Relaxed structures: La5Sn3O

In La5Sn3O, one O atom in 4 was replaced by C or P. All runs used one cell of 36 atoms, in which the atoms and the lattice relaxed.

La5Sn3O (P63/mcm), relaxed in r2SCAN:
{"group": "P6_3/mcm", "cell": {"a": 9.458, "c": 6.808}, "sites": [["La", "4d", "1/3", "2/3", 0], ["La", "6g", 0, 0.2219, 0.25], ["O", "2b", 0, 0, 0], ["Sn", "6g", 0, 0.3982, 0.75]]}

La5Sn3O (P63/mcm), relaxed in r2SCAN+D3(BJ):
{"group": "P6_3/mcm", "cell": {"a": 9.417, "c": 6.754}, "sites": [["La", "4d", "1/3", "2/3", 0], ["La", "6g", 0, 0.2222, 0.25], ["O", "2b", 0, 0, 0], ["Sn", "6g", 0, 0.3984, 0.75]]}

C substituting for O in La5Sn3O (P63/mcm), 1 in 4, relaxed in r2SCAN:
{"group": "P-31m", "cell": {"a": 9.462, "c": 13.79}, "sites": [["C", "1a", 0, 0, 0], ["La", "2c", "1/3", "2/3", 0], ["La", "2d", "1/3", "2/3", 0.5], ["La", "4h", "1/3", "2/3", 0.2502], ["La", "6k", 0, 0.2201, 0.6252], ["La", "6k", 0, 0.2201, 0.1213], ["O", "1b", 0, 0, 0.5], ["O", "2e", 0, 0, 0.2648], ["Sn", "6k", 0, 0.3998, 0.3761], ["Sn", "6k", 0, 0.4009, 0.8746]]}

C substituting for O in La5Sn3O (P63/mcm), 1 in 4, relaxed in PBEsol:
{"group": "P-31m", "cell": {"a": 9.372, "c": 13.348}, "sites": [["C", "1a", 0, 0, 0], ["La", "2c", "1/3", "2/3", 0], ["La", "2d", "1/3", "2/3", 0.5], ["La", "4h", "1/3", "2/3", 0.2503], ["La", "6k", 0, 0.2187, 0.1231], ["La", "6k", 0, 0.2198, 0.6249], ["O", "1b", 0, 0, 0.5], ["O", "2e", 0, 0, 0.2594], ["Sn", "6k", 0, 0.4007, 0.3764], ["Sn", "6k", 0, 0.4016, 0.8747]]}

C substituting for O in La5Sn3O (P63/mcm), 1 in 4, relaxed in r2SCAN+D3(BJ):
{"group": "P-31m", "cell": {"a": 9.419, "c": 13.673}, "sites": [["C", "1a", 0, 0, 0], ["La", "2c", "1/3", "2/3", 0], ["La", "2d", "1/3", "2/3", 0.5], ["La", "4h", "1/3", "2/3", 0.2503], ["La", "6k", 0, 0.2199, 0.1221], ["La", "6k", 0, 0.2208, 0.6251], ["O", "1b", 0, 0, 0.5], ["O", "2e", 0, 0, 0.262], ["Sn", "6k", 0, 0.3999, 0.3763], ["Sn", "6k", 0, 0.4013, 0.8744]]}

P substituting for O in La5Sn3O (P63/mcm), 1 in 4, relaxed in r2SCAN:
{"group": "P-31m", "cell": {"a": 9.495, "c": 13.939}, "sites": [["La", "2c", "1/3", "2/3", 0], ["La", "2d", "1/3", "2/3", 0.5], ["La", "4h", "1/3", "2/3", 0.2529], ["La", "6k", 0, 0.2196, 0.6226], ["La", "6k", 0, 0.236, 0.1324], ["O", "1b", 0, 0, 0.5], ["O", "2e", 0, 0, 0.2746], ["P", "1a", 0, 0, 0], ["Sn", "6k", 0, 0.3983, 0.8735], ["Sn", "6k", 0, 0.399, 0.3766]]}

P substituting for O in La5Sn3O (P63/mcm), 1 in 4, relaxed in PBEsol:
{"group": "P-31m", "cell": {"a": 9.393, "c": 13.534}, "sites": [["La", "2c", "1/3", "2/3", 0], ["La", "2d", "1/3", "2/3", 0.5], ["La", "4h", "1/3", "2/3", 0.2534], ["La", "6k", 0, 0.2196, 0.6225], ["La", "6k", 0, 0.2332, 0.1349], ["O", "1b", 0, 0, 0.5], ["O", "2e", 0, 0, 0.2673], ["P", "1a", 0, 0, 0], ["Sn", "6k", 0, 0.3994, 0.8737], ["Sn", "6k", 0, 0.4, 0.3775]]}

P substituting for O in La5Sn3O (P63/mcm), 1 in 4, relaxed in r2SCAN+D3(BJ):
{"group": "P-31m", "cell": {"a": 9.449, "c": 13.819}, "sites": [["La", "2c", "1/3", "2/3", 0], ["La", "2d", "1/3", "2/3", 0.5], ["La", "4h", "1/3", "2/3", 0.253], ["La", "6k", 0, 0.2204, 0.6226], ["La", "6k", 0, 0.235, 0.1336], ["O", "1b", 0, 0, 0.5], ["O", "2e", 0, 0, 0.2706], ["P", "1a", 0, 0, 0], ["Sn", "6k", 0, 0.3988, 0.8733], ["Sn", "6k", 0, 0.3992, 0.3769]]}
